Relaxed crystal structures

Tl8V2O9 (R-3m), relaxed in r2SCAN:
{"group": "R-3m", "cell": {"a": 6.93, "c": 30.843}, "sites": [["Tl", "6c", 0, 0, 0.1477], ["Tl", "18h", 0.1617, 0.8383, 0.6182], ["V", "6c", 0, 0, 0.2523], ["O", "3a", 0, 0, 0], ["O", "6c", 0, 0, 0.3071], ["O", "18h", 0.137, 0.863, 0.7657]]}

Tl3VO4 (I-42m), relaxed in r2SCAN:
{"group": "I-42m", "cell": {"a": 6.704, "c": 6.958}, "sites": [["V", "2a", 0, 0, 0], ["Tl", "2b", 0, 0, 0.5], ["Tl", "4d", 0, 0.5, 0.25], ["O", "8i", 0.1478, 0.1478, 0.1433]]}
